Relaxed structures: F-43m CdTe(100) on I4/mmm CaO2(001)

2 cells of CdTe(100) on 4 of CaO2(001), with [001] along [100]; the film is strained by +0.3% and +0.3% in the plane and −0.3% along its normal. The learned potential PET-MAD placed the film on the substrate, for up to three pairs of terminations. DFT then relaxed up to 6 Å on each side of the interface, with the rest of the substrate held and the rest of the film rigid, and the same atoms of each slab alone.

The interface (24 Ca, 14 Cd, 48 O and 14 Te atoms), relaxed in r2SCAN+rVV10:
100
Lattice="6.5462 0 0 0 6.5462 0 0 0 53.76" pbc="T T F"
O 3.271 3.264 6.601
O 6.544 3.264 6.601
O 3.271 6.537 6.601
O 6.544 6.537 6.601
Ca 1.634 1.629 7.423
Ca 4.907 1.629 7.423
Ca 1.634 4.902 7.423
Ca 4.907 4.902 7.423
O 0 3.267 8.11
O 3.273 3.267 8.11
O 0 6.54 8.11
O 3.273 6.54 8.11
O 1.622 1.641 9.963
O 4.895 1.641 9.963
O 1.622 4.914 9.963
O 4.895 4.914 9.963
Ca 3.264 0.001 10.725
Ca 6.537 0.001 10.725
Ca 3.264 3.274 10.725
Ca 6.537 3.274 10.725
O 1.637 1.637 11.46
O 4.91 1.637 11.46
O 1.637 4.91 11.46
O 4.91 4.91 11.46
O 0 0 13.274
O 3.273 0 13.274
O 0 3.273 13.274
O 3.273 3.273 13.274
Ca 1.637 1.637 14.026
Ca 4.91 1.637 14.026
Ca 1.637 4.91 14.026
Ca 4.91 4.91 14.026
O 0 0 14.777
O 3.273 0 14.777
O 0 3.273 14.777
O 3.273 3.273 14.777
O 1.637 1.637 16.591
O 4.91 1.637 16.591
O 1.637 4.91 16.591
O 4.91 4.91 16.591
Ca 0 0 17.343
Ca 3.273 0 17.343
Ca 0 3.273 17.343
Ca 3.273 3.273 17.343
O 1.637 1.637 18.094
O 4.91 1.637 18.094
O 1.637 4.91 18.094
O 4.91 4.91 18.094
O 0 0 19.908
O 3.273 0 19.908
O 0 3.273 19.908
O 3.273 3.273 19.908
Ca 1.645 1.609 20.607
Ca 4.915 1.612 20.681
Ca 1.635 4.883 20.684
Ca 4.904 4.891 20.665
O 0.026 3.207 21.402
O 3.271 3.212 21.395
O 0.009 6.509 21.395
O 3.258 6.513 21.402
O 4.812 1.595 23.23
O 4.934 4.894 23.179
O 1.697 4.996 23.22
O 1.502 1.751 23.319
Ca 3.256 3.279 23.825
Ca 6.537 6.541 23.823
Ca 6.485 3.311 24.029
Ca 3.298 6.517 24.094
O 5 1.63 24.723
O 1.589 4.835 24.712
O 4.867 4.904 24.683
O 1.749 1.546 24.8
Cd 1.417 1.817 27.192
Te 6.104 3.685 27.551
Te 3.289 6.499 27.559
Cd 4.715 1.809 29.203
Cd 1.433 5.072 29.204
Te 6.357 0.178 30.838
Te 3.063 3.431 30.839
Cd 1.434 1.807 32.456
Cd 4.707 5.08 32.456
Te 3.07 0.171 34.084
Te 6.343 3.444 34.084
Cd 4.707 1.807 35.711
Cd 1.434 5.08 35.711
Te 6.343 0.171 37.338
Te 3.07 3.444 37.338
Cd 1.434 1.807 38.965
Cd 4.707 5.08 38.965
Te 3.07 0.171 40.593
Te 6.343 3.444 40.593
Cd 4.707 1.807 42.22
Cd 1.434 5.08 42.22
Te 6.329 0.179 43.838
Te 3.077 3.43 43.838
Cd 1.427 1.807 45.482
Cd 4.699 5.083 45.482
Cd 4.702 1.816 47.177
Te 0.016 3.671 47.151
Te 2.844 6.499 47.158

The strained slab of F-43m CdTe(100) alone (14 Cd and 14 Te atoms), relaxed in r2SCAN+rVV10:
28
Lattice="6.5462 0 0 0 6.5462 0 0 0 33.6" pbc="T T F"
Cd 1.421 1.807 6.965
Te 6.114 3.671 6.989
Te 3.285 6.495 6.979
Cd 4.699 1.805 8.654
Cd 1.432 5.083 8.659
Te 6.347 0.183 10.297
Te 3.056 3.435 10.297
Cd 1.426 1.811 11.914
Cd 4.699 5.084 11.914
Te 3.062 0.175 13.542
Te 6.335 3.448 13.542
Cd 4.699 1.811 15.169
Cd 1.426 5.084 15.169
Te 6.335 0.175 16.796
Te 3.062 3.448 16.796
Cd 1.426 1.811 18.424
Cd 4.699 5.084 18.424
Te 3.062 0.175 20.051
Te 6.335 3.448 20.051
Cd 4.699 1.811 21.678
Cd 1.426 5.084 21.678
Te 6.321 0.183 23.296
Te 3.069 3.435 23.296
Cd 1.419 1.811 24.94
Cd 4.691 5.087 24.94
Cd 4.694 1.82 26.635
Te 0.008 3.675 26.609
Te 2.836 6.503 26.616

The interface (24 Ca, 14 Cd, 48 O and 14 Te atoms), relaxed in r2SCAN+rVV10:
100
Lattice="6.5462 0 0 0 6.5462 0 0 0 57.6" pbc="T T F"
O 3.271 3.264 6.721
O 6.544 3.264 6.721
O 3.271 6.537 6.721
O 6.544 6.537 6.721
Ca 1.634 1.629 7.543
Ca 4.907 1.629 7.543
Ca 1.634 4.902 7.543
Ca 4.907 4.902 7.543
O 0 3.267 8.229
O 3.273 3.267 8.229
O 0 6.54 8.229
O 3.273 6.54 8.229
O 1.622 1.641 10.082
O 4.895 1.641 10.082
O 1.622 4.914 10.082
O 4.895 4.914 10.082
Ca 3.264 0.001 10.844
Ca 6.537 0.001 10.844
Ca 3.264 3.274 10.844
Ca 6.537 3.274 10.844
O 1.637 1.637 11.58
O 4.91 1.637 11.58
O 1.637 4.91 11.58
O 4.91 4.91 11.58
O 0 0 13.393
O 3.273 0 13.393
O 0 3.273 13.393
O 3.273 3.273 13.393
Ca 1.637 1.637 14.145
Ca 4.91 1.637 14.145
Ca 1.637 4.91 14.145
Ca 4.91 4.91 14.145
O 0 0 14.897
O 3.273 0 14.897
O 0 3.273 14.897
O 3.273 3.273 14.897
O 1.637 1.637 16.71
O 4.91 1.637 16.71
O 1.637 4.91 16.71
O 4.91 4.91 16.71
Ca 0 0 17.462
Ca 3.273 0 17.462
Ca 0 3.273 17.462
Ca 3.273 3.273 17.462
O 1.637 1.637 18.213
O 4.91 1.637 18.213
O 1.637 4.91 18.213
O 4.91 4.91 18.213
O 0 0 20.027
O 3.273 0 20.027
O 0 3.273 20.027
O 3.273 3.273 20.027
Ca 1.64 1.622 20.773
Ca 4.909 1.623 20.785
Ca 1.641 4.892 20.778
Ca 4.91 4.892 20.773
O 0.006 3.241 21.518
O 3.277 3.243 21.52
O 0.005 6.512 21.518
O 3.276 6.513 21.518
O 4.904 1.64 23.344
O 1.633 1.64 23.362
O 1.625 4.914 23.355
O 4.898 4.911 23.363
Ca 6.542 3.273 24.02
Ca 3.267 6.545 24.019
Ca 6.543 6.544 24.03
Ca 3.26 3.28 24.107
O 4.912 1.621 24.849
O 1.631 1.622 24.868
O 1.634 4.907 24.861
O 4.921 4.904 24.869
Te 3.794 2.736 27.538
Cd 2.115 1.986 29.486
Cd 4.545 4.411 29.489
Te 0.118 3.168 31.028
Te 3.358 6.411 31.025
Cd 5.1 1.425 32.639
Cd 1.802 4.727 32.677
Te 3.446 3.083 34.281
Te 0.172 6.356 34.281
Cd 1.809 1.446 35.908
Cd 5.082 4.719 35.908
Te 0.172 3.083 37.535
Te 3.446 6.356 37.535
Cd 5.082 1.446 39.163
Cd 1.809 4.719 39.163
Te 3.446 3.083 40.79
Te 0.172 6.356 40.79
Cd 1.809 1.446 42.417
Cd 5.082 4.719 42.417
Te 0.172 3.083 44.044
Te 3.446 6.356 44.044
Cd 5.065 1.432 45.662
Cd 1.82 4.741 45.66
Te 3.446 3.093 47.301
Te 0.176 6.363 47.307
Cd 1.393 1.887 48.812
Cd 5.51 4.308 48.821
Te 0.125 3.035 50.88

The strained slab of F-43m CdTe(100) alone (14 Cd and 14 Te atoms), relaxed in r2SCAN+rVV10:
28
Lattice="6.5462 0 0 0 6.5462 0 0 0 38.4" pbc="T T F"
Te 3.446 3.076 7.48
Cd 2.22 1.884 9.536
Cd 4.644 4.299 9.534
Te 0.161 3.092 11.063
Te 3.433 6.362 11.057
Cd 5.087 1.434 12.698
Cd 1.788 4.741 12.699
Te 3.435 3.086 14.318
Te 0.162 6.359 14.318
Cd 1.799 1.449 15.945
Cd 5.072 4.723 15.945
Te 0.162 3.086 17.573
Te 3.435 6.359 17.573
Cd 5.072 1.449 19.2
Cd 1.799 4.723 19.2
Te 3.435 3.086 20.828
Te 0.162 6.359 20.828
Cd 1.799 1.449 22.455
Cd 5.072 4.723 22.455
Te 0.162 3.086 24.082
Te 3.435 6.359 24.082
Cd 5.055 1.435 25.699
Cd 1.81 4.744 25.698
Te 3.436 3.096 27.339
Te 0.166 6.366 27.344
Cd 1.382 1.89 28.849
Cd 5.5 4.311 28.859
Te 0.115 3.038 30.918
